Relaxed structures: Al0.8125Ga0.1875As/GaAs0.6875Sb0.3125 on GaAs(001)

Each layer is strained to the substrate's lattice, and an alloy is one quasirandom cell.

A superlattice of the two layers (Al19As42Ga29Sb6), relaxed in r2SCAN:
96
Lattice="7.9917 0 0 0 7.9917 0 0 0 34.7944" pbc="T T T"
Al 0.019 3.995 0.706
Ga 3.977 4.005 0.689
Al 0.002 7.987 0.669
Al 3.996 7.976 0.652
As 1.999 3.996 2.136
As 5.991 3.995 2.101
As 2.005 7.986 2.091
As 5.989 7.989 2.087
Al 2.003 1.987 3.531
Al 5.987 1.994 3.522
Al 2 6 3.534
Ga 5.991 5.992 3.529
As 7.988 1.994 4.946
As 3.998 1.99 4.955
As 0.001 5.996 4.956
As 3.994 6.001 4.959
Al 3.998 0.001 6.388
Al 7.987 0.002 6.379
Ga 3.996 3.995 6.379
Al 7.989 3.993 6.371
As 1.995 0 7.805
As 5.994 0.001 7.806
As 1.991 3.995 7.806
As 5.997 3.995 7.806
Al 1.996 1.997 9.232
Al 5.991 1.996 9.229
Al 1.996 5.994 9.231
Al 5.991 5.996 9.227
As 3.997 1.988 10.654
As 7.985 1.993 10.655
As 3.996 6.003 10.652
As 7.987 5.999 10.654
Al 7.989 0 12.091
Ga 4.002 3.997 12.068
Al 7.979 3.997 12.066
Al 3.994 7.99 12.096
As 1.995 0.002 13.521
As 5.992 0.004 13.523
As 1.991 3.994 13.469
As 5.993 3.993 13.508
Al 1.998 2.026 14.917
Al 5.989 2.004 14.948
Al 1.998 5.967 14.907
Ga 5.991 5.988 14.947
As 0.017 5.967 16.348
As 3.975 5.967 16.349
As 0.012 2.029 16.353
As 3.979 2.027 16.353
Ga 3.914 -0.001 17.719
Ga 0.071 7.99 17.722
Ga 0 4.002 17.831
Ga 3.994 3.999 17.83
As 1.997 7.987 19.208
As 2 4.004 19.261
As 5.991 4 19.274
Sb 5.987 7.986 19.253
Ga 1.997 1.978 20.651
Ga 2.007 6.017 20.674
Ga 5.993 2.077 20.769
Ga 5.985 5.912 20.789
As 0.035 1.994 22.128
As 3.96 1.995 22.13
As 0.035 6.001 22.139
As 3.962 5.999 22.179
Ga 0.093 3.994 23.52
Ga 0.008 0.004 23.585
Ga 3.992 0.029 23.613
Ga 3.896 3.971 23.553
As 1.984 0.021 25.044
As 6.014 0.038 25.042
As 1.977 3.968 25.031
Sb 6.008 3.98 25.058
Ga 1.997 5.974 26.407
Ga 1.931 2.01 26.509
Ga 5.991 6.107 26.521
Ga 6.097 1.909 26.624
As 0.055 2.001 28.095
Sb 3.974 1.994 28.108
Sb 0.038 5.997 28.084
Sb 3.955 5.989 28.096
Ga 0.119 0.091 29.601
Ga 0.002 3.915 29.652
Ga 3.862 7.986 29.706
Ga 4.004 3.991 29.752
Sb 6.012 0.009 31.124
As 1.978 3.976 31.134
As 6.022 3.968 31.146
As 1.963 0.016 31.191
Ga 1.996 2.015 32.61
Ga 6.025 5.903 32.637
Ga 1.973 5.972 32.577
Ga 5.996 2.07 32.674
As 3.985 5.971 34.013
As 0.015 2.015 34.071
As 3.982 2.014 34.06
As 0.019 5.97 34.065
